Relaxed surfaces of SnHg2Se4 (I-4)

Miller indices refer to the conventional cell with roughly a = 5.8 Å, c = 11.6 Å. A slab's termination, or an adsorbate's site, needn't be the most stable one. Unless it was free, the lattice is the bulk crystal's, which may come from another functional.

A (100) slab (8 Hg, 16 Se and 4 Sn atoms), relaxed in r2SCAN+rVV10:
28
Lattice="5.8205 0 0 0 11.6229 0 0 0 26.193" pbc="T T F"
Se 4.77 1.526 6.913
Se 1.778 10.189 7.534
Hg 2.801 1.609 8.369
Sn 5.806 11.466 8.515
Hg 5.798 5.87 9.842
Se 4.11 10.05 9.912
Se 1.756 7.575 10.004
Se 3.977 4.266 10.135
Se 1.059 1.634 10.19
Hg 2.846 0.189 11.547
Hg 0.034 9.246 11.611
Sn 2.88 5.96 11.714
Se 1.201 4.345 12.806
Se 4.529 1.696 12.971
Se 4.202 7.508 13.222
Se 1.709 10.156 13.387
Sn 0.03 0.148 14.479
Hg 2.876 3.435 14.582
Hg 0.064 6.001 14.646
Se 1.851 7.446 16.003
Se 4.754 10.077 16.058
Se 1.155 1.764 16.189
Se 4.621 4.238 16.281
Hg 2.933 0.058 16.351
Sn 2.925 5.654 17.678
Hg 0.11 7.42 17.824
Se 1.132 4.377 18.659
Se 3.961 7.338 19.28
